Relaxed structures: P-3m1 Zr5Te6(11-20) on P21/m Nb2Se3(10-1)

1 cell of Zr5Te6(11-20) on 4 of Nb2Se3(10-1), with [0001] along [010]; the film is strained by −2.2% and −3.1% in the plane and +3.4% along its normal. The learned potential PET-MAD placed the film on the substrate, for up to three pairs of terminations. DFT then relaxed up to 6 Å on each side of the interface, with the rest of the substrate held and the rest of the film rigid, and the same atoms of each slab alone.

The strained slab of P-3m1 Zr5Te6(11-20) alone (36 Te and 30 Zr atoms), relaxed in r2SCAN+rVV10:
66
Lattice="6.9056 0 0 0 19.9282 0 0 0 24" pbc="T T F"
Te 1.002 0.792 6.633
Te 4.029 3.069 6.638
Te 0.685 7.419 6.685
Te 4.286 9.685 6.72
Te 0.743 14.095 6.711
Te 4.34 16.367 6.69
Zr 5.915 5.173 7.292
Zr 2.522 11.897 7.253
Zr 6.011 18.623 7.284
Zr 2.498 5.309 7.591
Zr 5.959 11.897 7.639
Zr 2.531 18.48 7.588
Zr 5.966 1.925 8.508
Zr 2.517 8.341 8.774
Zr 2.507 15.443 8.777
Zr 5.951 8.879 9.096
Zr 5.977 14.905 9.081
Zr 2.514 1.93 9.246
Te 0.605 4.134 9.294
Te 4.508 6.336 9.35
Te 1.071 10.831 9.317
Te 3.95 12.954 9.333
Te 0.513 17.448 9.337
Te 4.42 19.648 9.298
Te 0.487 0.826 11.033
Te 4.542 3.027 11.035
Zr 2.558 5.143 11.031
Te 0.801 7.486 11.046
Te 4.227 16.295 11.045
Zr 2.464 18.628 11.023
Te 3.975 9.695 11.063
Zr 5.966 11.885 11.08
Te 1.039 14.089 11.062
Zr 2.511 1.931 12.703
Zr 5.952 8.869 12.898
Zr 5.974 14.913 12.905
Te 4.035 12.871 13.048
Te 0.74 4.23 13.127
Te 4.383 6.291 13.098
Te 0.989 10.91 13.051
Te 0.637 17.489 13.093
Te 4.275 19.551 13.122
Zr 2.424 8.381 13.415
Zr 2.606 15.4 13.414
Zr 5.967 1.918 13.54
Zr 5.963 11.891 14.973
Te 1.192 0.877 15.194
Te 3.841 2.974 15.192
Zr 2.422 5.559 15.198
Te 0.304 7.533 15.201
Te 4.368 9.599 15.2
Te 0.657 14.18 15.197
Te 4.717 16.244 15.21
Zr 2.607 18.214 15.193
Zr 6.052 18.818 15.346
Zr 5.879 4.959 15.357
Zr 2.516 11.893 15.411
Zr 5.965 1.919 16.655
Zr 2.373 8.523 16.703
Zr 2.645 15.256 16.707
Te 0.672 10.766 17.306
Te 4.355 13.013 17.304
Te 0.767 4.13 17.375
Te 4.13 6.366 17.374
Te 0.895 17.414 17.372
Te 4.263 19.638 17.375

The interface (32 Nb, 48 Se, 36 Te and 30 Zr atoms), relaxed in r2SCAN+rVV10:
146
Lattice="6.9056 0 0 0 19.9282 0 0 0 35.84" pbc="T T F"
Se 2.59 6.445 6.615
Se 6.043 6.445 6.615
Se 2.59 16.409 6.615
Se 6.043 16.409 6.615
Se 0.869 9.724 6.752
Se 4.322 9.724 6.752
Se 0.869 19.688 6.752
Se 4.322 19.688 6.752
Se 0.869 3.458 7.114
Se 4.322 3.458 7.114
Se 0.869 13.422 7.114
Se 4.322 13.422 7.114
Nb 2.596 1.621 7.582
Nb 6.049 1.621 7.582
Nb 2.596 11.585 7.582
Nb 6.049 11.585 7.582
Nb 2.592 8.319 8.326
Nb 6.045 8.319 8.326
Nb 2.592 18.283 8.326
Nb 6.045 18.283 8.326
Nb 0.862 5.904 8.457
Nb 4.315 5.904 8.457
Nb 0.862 15.868 8.457
Nb 4.315 15.868 8.457
Nb 0.866 2.658 9.627
Nb 4.319 2.658 9.627
Nb 0.866 12.623 9.627
Nb 4.319 12.623 9.627
Se 2.592 0.767 9.919
Se 6.045 0.767 9.919
Se 2.592 10.731 9.919
Se 6.045 10.731 9.919
Se 0.866 7.795 10.126
Se 4.319 7.795 10.126
Se 0.866 17.76 10.126
Se 4.319 17.76 10.126
Se 2.595 4.665 10.273
Se 6.047 4.665 10.273
Se 2.595 14.629 10.273
Se 6.047 14.629 10.273
Se 0.88 12.525 12.521
Se 0.85 2.494 12.648
Se 4.323 2.528 12.559
Se 2.575 9.358 12.624
Se 4.325 12.491 12.62
Se 2.587 19.328 12.716
Se 6.023 19.339 12.737
Se 6.038 9.325 12.786
Se 4.299 6.378 12.925
Se 0.878 16.344 12.942
Se 0.856 6.386 12.987
Se 4.314 16.342 12.995
Nb 2.568 4.501 13.237
Nb 6.039 4.515 13.262
Nb 2.599 14.467 13.334
Nb 6.049 14.473 13.288
Nb 2.427 11.239 14.295
Nb 6.263 11.326 14.297
Nb 2.796 1.307 14.374
Nb 5.817 1.302 14.44
Nb 0.991 8.675 14.47
Nb 4.156 8.657 14.461
Nb 0.853 18.695 14.485
Nb 4.299 18.67 14.513
Nb 4.291 5.523 15.31
Nb 0.833 15.514 15.321
Nb 0.874 5.47 15.392
Nb 4.314 15.485 15.39
Se 2.614 3.644 15.678
Se 5.998 3.656 15.724
Se 6.051 13.633 15.786
Se 4.326 10.664 15.947
Se 2.552 13.66 15.973
Se 0.898 0.727 16.146
Se 2.538 17.399 16.077
Se 6.071 17.411 16.051
Se 2.609 7.396 16.163
Se 5.996 7.433 16.159
Se 0.866 10.514 16.163
Se 4.254 0.485 16.372
Zr 2.42 0.819 18.642
Te 0.839 5.233 18.559
Te 4.158 3.08 18.688
Te 4.399 16.137 18.747
Te 3.971 9.577 18.798
Te 0.609 11.944 18.849
Te 0.635 18.493 18.886
Zr 5.89 7.451 19.048
Zr 2.553 13.942 18.952
Zr 5.908 4.444 20.523
Zr 2.508 17.241 20.538
Te 0.424 1.772 20.568
Te 3.828 6.395 20.634
Te 1.075 8.443 20.635
Zr 5.905 10.408 20.633
Te 4.205 19.681 20.625
Te 4.519 13.029 20.726
Te 0.638 15.045 20.682
Zr 2.424 3.806 20.795
Zr 2.451 11.056 20.855
Zr 5.926 17.395 21.06
Zr 5.909 7.404 22.344
Zr 2.432 1.032 22.588
Zr 2.466 13.855 22.601
Te 4.43 3.069 22.781
Te 0.667 5.121 22.768
Te 4.216 9.66 22.803
Te 0.473 11.792 22.847
Zr 5.899 0.482 22.915
Te 3.929 16.364 22.89
Te 1.009 18.412 22.86
Zr 5.921 14.37 22.989
Zr 2.452 7.381 23.132
Zr 2.535 4.199 24.747
Zr 2.391 10.659 24.738
Zr 5.924 17.39 24.686
Te 4.497 6.299 24.819
Te 0.44 8.543 24.811
Te 0.759 1.877 24.878
Te 4.179 12.966 24.876
Te 0.915 15.172 24.882
Te 4.018 19.597 24.884
Te 4.351 9.657 26.537
Te 4.417 2.986 26.564
Te 0.584 5.186 26.564
Zr 2.469 7.42 26.638
Te 0.514 11.856 26.572
Te 3.961 16.353 26.561
Te 0.972 18.415 26.577
Zr 5.961 0.562 26.94
Zr 5.878 14.287 26.943
Zr 2.517 0.869 27.156
Zr 2.421 13.975 27.152
Zr 5.926 7.437 27.287
Zr 2.451 4.03 28.263
Zr 2.481 10.782 28.25
Zr 5.918 17.374 28.285
Zr 5.901 4.17 28.592
Zr 5.944 10.629 28.586
Zr 2.465 17.367 28.644
Te 4.02 6.28 29.203
Te 0.935 8.542 29.229
Te 4.248 12.889 29.23
Te 0.685 1.926 29.252
Te 0.677 15.181 29.286
Te 4.251 19.565 29.273

The strained slab of P-3m1 Zr5Te6(11-20) alone (36 Te and 30 Zr atoms), relaxed in r2SCAN+rVV10:
66
Lattice="6.9056 0 0 0 19.9282 0 0 0 24" pbc="T T F"
Te 4.058 2.995 6.623
Te 0.746 5.244 6.62
Te 4.144 9.612 6.618
Te 0.832 11.861 6.625
Te 4.29 16.229 6.766
Te 0.607 18.553 6.767
Zr 2.319 0.875 7.328
Zr 5.898 7.428 7.327
Zr 2.574 13.983 7.327
Zr 5.824 4.416 8.585
Zr 5.97 10.437 8.586
Zr 2.448 17.388 8.594
Zr 2.367 3.812 8.818
Te 3.766 6.391 8.765
Te 1.125 8.464 8.766
Zr 2.521 11.046 8.819
Te 0.582 15.095 8.804
Te 4.309 19.689 8.807
Te 0.255 1.834 8.853
Te 4.634 13.021 8.854
Zr 5.901 17.393 9.104
Zr 5.898 7.429 10.416
Zr 2.396 0.979 10.585
Zr 2.496 13.879 10.586
Te 0.656 5.146 10.839
Te 4.228 9.707 10.837
Te 4.354 3.067 10.865
Te 0.531 11.794 10.86
Te 3.922 16.395 10.956
Te 0.973 18.393 10.956
Zr 5.898 0.481 11.137
Zr 5.9 14.378 11.135
Zr 2.446 7.42 11.269
Zr 2.37 10.667 12.849
Zr 5.903 17.398 12.796
Zr 2.514 4.207 12.858
Te 4.476 6.307 12.929
Te 0.418 8.55 12.921
Te 0.738 1.884 12.988
Te 4.158 12.974 12.987
Te 0.893 15.18 12.993
Te 3.997 19.605 12.994
Te 4.33 9.665 14.647
Te 4.396 2.993 14.674
Te 0.563 5.194 14.675
Zr 2.448 7.428 14.749
Te 0.493 11.864 14.682
Te 3.939 16.36 14.672
Te 0.951 18.422 14.687
Zr 5.94 0.57 15.05
Zr 5.857 14.295 15.054
Zr 2.496 0.877 15.266
Zr 2.4 13.982 15.262
Zr 5.905 7.445 15.397
Zr 2.43 4.038 16.374
Zr 2.459 10.79 16.361
Zr 5.896 17.382 16.395
Zr 5.88 4.178 16.702
Zr 5.923 10.636 16.696
Zr 2.444 17.375 16.755
Te 3.999 6.287 17.313
Te 0.914 8.55 17.339
Te 4.227 12.897 17.34
Te 0.664 1.934 17.363
Te 0.655 15.188 17.396
Te 4.229 19.573 17.383
